Relaxed surfaces of Cu2BeSnTe4 (I-4)

Miller indices refer to the conventional cell with roughly a = 6.1 Å, c = 12.0 Å. A slab's termination, or an adsorbate's site, needn't be the most stable one. Unless it was free, the lattice is the bulk crystal's, which may come from another functional.

A (112) slab (3 Be, 6 Cu, 3 Sn and 12 Te atoms), relaxed in r2SCAN+rVV10 with the first 8 atoms held:
24
Lattice="7.2939 0 0 0 8.4743 0 0 0 22.1746" pbc="T T F"
Be 4.832 0 10.589
Sn 1.186 2.119 10.589
Cu 4.832 4.237 10.589
Cu 1.186 6.356 10.589
Te 6.012 6.423 11.254
Te 5.845 2.051 11.488
Te 2.545 8.331 11.476
Te 2.467 4.381 11.586
Sn 3.767 6.507 6.527
Te 1.206 2.288 7.712
Be 0.047 4.379 7.742
Cu 0.016 0.067 7.778
Cu 3.691 2.294 7.795
Te 5.017 4.363 8.002
Te 1.252 6.383 7.979
Te 4.855 0.136 8.167
Be 2.383 4.171 14.028
Cu 6.01 2.084 14.06
Sn 6.045 6.36 14.067
Cu 2.377 8.463 14.052
Te 3.555 2.15 14.708
Te 3.385 6.248 14.949
Te 0.101 4.081 14.965
Te 0.024 0.128 15.087

A (100) slab (4 Be, 8 Cu, 4 Sn and 16 Te atoms), relaxed in r2SCAN+rVV10:
32
Lattice="5.9922 0 0 0 11.874 0 0 0 26.1561" pbc="T T F"
Te 3.926 7.807 7.174
Te 1.929 9.83 7.267
Cu 5.884 8.782 8.544
Be 2.745 11.252 8.948
Sn 1.479 4.016 8.993
Cu 3.225 6.214 8.97
Te 1.514 1.205 9.868
Te 4.697 10.466 10.047
Te 4.703 4.514 10.158
Te 1.21 7.246 10.168
Cu 2.879 2.944 11.258
Cu 0.068 0.016 11.649
Sn 3.037 8.842 11.632
Be 5.892 5.925 11.754
Te 4.312 1.4 12.842
Te 1.561 4.536 12.882
Te 4.676 7.337 13.314
Te 1.435 10.473 13.274
Be 3.096 11.862 14.402
Sn 5.952 2.906 14.524
Cu 2.928 5.953 14.507
Cu 0.117 8.881 14.898
Te 1.786 1.309 15.988
Te 4.285 10.451 15.999
Te 4.291 4.529 16.109
Te 1.482 7.142 16.288
Cu 5.763 0.277 17.186
Be 0.251 5.315 17.208
Sn 1.517 9.953 17.163
Cu 3.104 2.845 17.612
Te 1.067 3.893 18.89
Te 5.063 1.87 18.982

A (101) slab (3 Be, 6 Cu, 3 Sn and 12 Te atoms), relaxed in r2SCAN+rVV10 with the first 11 atoms held:
24
Lattice="5.9922 0 0 -2.9961 6.6501 0 0 0 29.7706" pbc="T T F"
Te 4.44 2.006 11.458
Cu 0 6.601 11.931
Te 1.349 4.502 12.49
Be 0 2.601 13.269
Te 1.552 0.791 13.866
Sn 2.996 5.251 14.606
Te -1.349 3.103 15.261
Cu 2.996 1.251 15.944
Te 1.444 5.957 16.807
Cu 0 3.901 17.281
Te 1.349 1.802 17.839
Te 4.33 0.542 7.208
Te 1.603 3.479 8.386
Be 0.379 5.505 8.53
Sn -0.005 1.374 9.191
Te -1.454 5.813 10.003
Cu 2.927 3.883 10.546
Be 2.983 6.578 18.604
Te -1.471 4.712 19.227
Sn 2.895 2.564 20.035
Te 4.601 0.395 20.611
Cu 0.329 4.734 20.97
Cu 0.096 2.058 21.597
Te 1.85 3.437 22.496

A (110) slab (3 Be, 6 Cu, 3 Sn and 12 Te atoms), relaxed in r2SCAN+rVV10 with the first 8 atoms held:
24
Lattice="7.2939 0 0 -2.3711 6.8978 0 0 0 25.0837" pbc="T T F"
Cu 3.647 0 11.444
Te 6.114 0.665 11.377
Sn -1.186 3.449 11.444
Te 1.449 4.348 11.511
Te 2.366 0.997 13.419
Cu 0 0 13.563
Be 2.461 3.449 13.563
Te 4.749 4.336 13.707
Te 1.492 4.035 7.068
Sn 1.271 6.818 7.068
Te 6.35 0.776 7.225
Cu -0.724 3.208 7.833
Te 4.813 4.412 9.165
Cu 2.431 3.381 9.349
Be 4.919 6.889 9.318
Te 2.32 0.82 9.425
Te 1.217 4.101 15.561
Te 6.27 0.973 15.7
Sn 1.3 6.886 15.7
Cu 5.997 3.555 15.846
Cu 2.839 3.185 17.242
Be -2.097 6.562 17.235
Te 2.311 0.796 17.96
Te 4.904 4.389 17.978

A (102) slab (5 Be, 10 Cu, 5 Sn and 20 Te atoms), relaxed in r2SCAN+rVV10 with the first 8 atoms held:
40
Lattice="5.9922 0 0 0 16.8706 0 0 0 23.0536" pbc="T T F"
Te 1.349 1.972 11.357
Te 1.647 10.331 11.434
Cu 0 4.14 11.493
Cu 0 8.357 11.493
Sn 0 12.575 11.493
Te 1.552 14.886 11.486
Be 0 16.792 11.493
Te 1.444 6.239 11.696
Sn 5.767 16.807 7.002
Te 1.401 6.13 7.101
Te 1.7 14.725 7.105
Te 1.607 2.154 7.195
Te 1.579 10.501 7.337
Be 0.412 4.071 7.846
Cu 0.463 8.343 7.822
Cu 0.464 12.685 7.841
Te 4.332 12.588 9.209
Be 2.923 10.515 9.291
Cu 2.909 14.757 9.336
Cu 2.957 1.932 9.367
Te 4.579 3.95 9.373
Sn 3.008 6.288 9.368
Te 4.55 8.626 9.4
Te 4.48 16.764 9.568
Te 4.426 8.32 13.482
Te 4.62 16.596 13.536
Te 4.527 4.371 13.591
Be 2.993 6.349 13.61
Cu 2.942 10.385 13.633
Sn 2.965 2.031 13.664
Cu 2.913 14.67 13.685
Te 4.382 12.529 13.784
Be 0.391 12.517 15.145
Cu 0.48 4.213 15.162
Cu 0.518 16.728 15.186
Te 1.803 6.27 15.707
Te 1.576 10.575 15.784
Te 1.453 14.503 15.759
Te 1.455 2.024 15.961
Sn 5.803 8.319 16.011

A (213) slab (5 Be, 10 Cu, 5 Sn and 20 Te atoms), relaxed in r2SCAN+rVV10 with the first 15 atoms held:
40
Lattice="7.2939 0 0 2.4614 13.171 0 0 0 25.2653" pbc="T T F"
Te 5.845 9.02 10.764
Cu 6.018 0.238 11.023
Te 2.467 11.242 11.468
Be 2.371 2.283 11.578
Te 3.551 0.129 11.683
Sn 6.018 4.328 12.133
Te 7.377 1.912 12.397
Cu 2.371 6.372 12.688
Te 3.384 4.028 12.983
Cu 6.018 8.417 13.242
Te 7.299 6.25 13.687
Be 2.371 10.462 13.797
Te 3.551 8.308 13.902
Sn 6.018 12.506 14.352
Te 7.377 10.091 14.616
Sn 1.269 1.118 7.153
Te 8.447 10.101 7.22
Be 7.214 12.046 7.817
Te 4.88 11.785 7.874
Te 5.987 0.804 8.496
Cu 4.781 2.936 8.851
Te 2.328 2.871 9.23
Cu 1.147 5.035 9.368
Te 5.964 5.097 9.353
Sn 8.483 9.387 9.812
Be 4.837 7.112 9.879
Te 2.506 6.932 10.166
Cu 4.804 11.413 10.402
Cu 7.048 1.47 14.915
Te 3.36 12.218 15.202
Cu 3.496 3.283 15.446
Te 4.778 1.138 16.024
Be 7.188 5.302 15.955
Te 1.069 3.215 16.184
Sn 3.486 7.302 16.555
Cu 4.491 10.629 16.699
Te 4.908 4.929 16.815
Cu 6.691 9.027 16.776
Te 8.148 7.018 17.428
Te 4.774 8.95 18.41

A (211) slab (4 Be, 8 Cu, 4 Sn and 16 Te atoms), relaxed in r2SCAN+rVV10 with the first 13 atoms held:
32
Lattice="7.2939 0 0 -0.0904 11.1806 0 0 0 25.3898" pbc="T T F"
Te 2.197 8.808 10.592
Be 7.204 9.575 11.061
Te 1.192 4.939 11.525
Cu 6.018 5.58 11.715
Te 7.198 0.609 12.123
Cu 4.832 1.586 12.368
Te 6.191 7.965 12.619
Sn 3.557 8.772 13.022
Te 4.659 4.011 13.206
Be 2.371 4.777 13.675
Te 3.653 0.142 14.139
Cu 1.186 0.783 14.329
Te 2.275 6.992 14.737
Te 7.138 2.533 7.94
Cu 6.021 0.422 8.616
Te 6.175 9.171 8.887
Be 5.204 3.378 9.051
Te 4.919 5.653 9.359
Cu 4.066 10.278 9.634
Te 3.837 1.585 9.964
Cu 2.766 6.378 10.273
Sn 1.178 2.392 10.399
Cu 7.131 7.821 15.011
Te 1.341 3.211 15.262
Sn 5.966 3.956 15.687
Te 7.126 10.27 15.788
Be 4.899 11.118 16.256
Cu 4.004 7.588 16.438
Te 6.152 6.436 16.902
Te 4.861 2.068 17.366
Sn 1.795 0.5 17.469
Te 3.739 9.675 17.817

A (121) slab (4 Be, 8 Cu, 4 Sn and 16 Te atoms), relaxed in r2SCAN+rVV10 with the first 13 atoms held:
32
Lattice="7.2939 0 0 0.0904 11.1806 0 0 0 24.3969" pbc="T T F"
Te 0.096 3.929 10.265
Sn 1.276 8.792 10.408
Te 5.935 7.934 10.686
Be 7.294 1.606 11.061
Te 5.006 0.73 11.264
Cu 6.108 5.6 11.715
Te 3.641 5.01 12.029
Cu 4.923 9.595 12.368
Te 2.557 8.727 12.879
Sn 3.647 2.409 13.022
Te 1.013 1.551 13.3
Be 2.461 6.403 13.675
Te 0.174 5.527 13.879
Te 4.693 10.172 7.228
Sn 6.063 2.731 7.921
Te 3.362 3.255 7.967
Cu 6.536 0.147 8.163
Te 2.55 7.119 8.614
Be 4.548 8.457 8.791
Cu 3.939 0.9 8.886
Te 1.342 0.28 9.478
Cu 2.465 4.811 9.783
Cu 1.303 10.412 14.367
Te 6.103 9.689 14.663
Cu 0.363 3.25 15.074
Te 5.137 2.44 15.429
Be 4.544 0.109 15.653
Te 3.403 6.372 15.897
Sn 6.21 7.081 16.022
Cu 3.148 3.893 16.15
Te 2.511 10.895 16.583
Te 1.502 2.363 17.177

A (123) slab (5 Be, 10 Cu, 5 Sn and 20 Te atoms), relaxed in r2SCAN+rVV10 with the first 14 atoms held:
40
Lattice="7.2939 0 0 -2.4614 13.171 0 0 0 25.1599" pbc="T T F"
Sn 3.557 8.843 10.808
Te 6.024 4.515 11.293
Cu -0.09 6.799 11.363
Te 2.197 2.616 11.578
Cu 3.557 4.754 11.918
Te 6.191 0.494 12.142
Be -0.09 2.709 12.472
Te -0.186 11.391 12.657
Sn 3.557 0.665 13.027
Te 3.563 9.507 13.512
Cu 4.742 11.791 13.582
Te -0.264 7.608 13.797
Cu 1.095 9.746 14.137
Te 3.73 5.486 14.361
Te 4.577 5.482 7.037
Te 1.295 3.515 7.595
Te 4.692 1.255 8.163
Cu 5.557 7.302 8.275
Be 2.621 5.29 8.393
Sn 6.003 3.612 8.636
Te -1.237 12.63 8.883
Cu 2.373 1.719 9.151
Te 2.247 10.749 9.284
Cu 3.636 12.913 9.66
Te -1.034 8.785 10.03
Be 0.001 11.109 10.211
Te 2.253 6.375 10.469
Be 4.774 7.723 14.759
Te -0.079 3.202 14.873
Cu 4.764 3.42 15.263
Sn 1.102 5.731 15.357
Cu 1.131 1.241 15.804
Te 3.617 1.258 15.842
Te 4.662 12.333 16.101
Be 2.333 12.393 16.342
Te 1.152 10.397 16.644
Te 4.771 8.065 17.143
Cu 2.263 8.244 17.372
Te 0.838 6.326 17.984
Sn -1.431 10.549 18.076
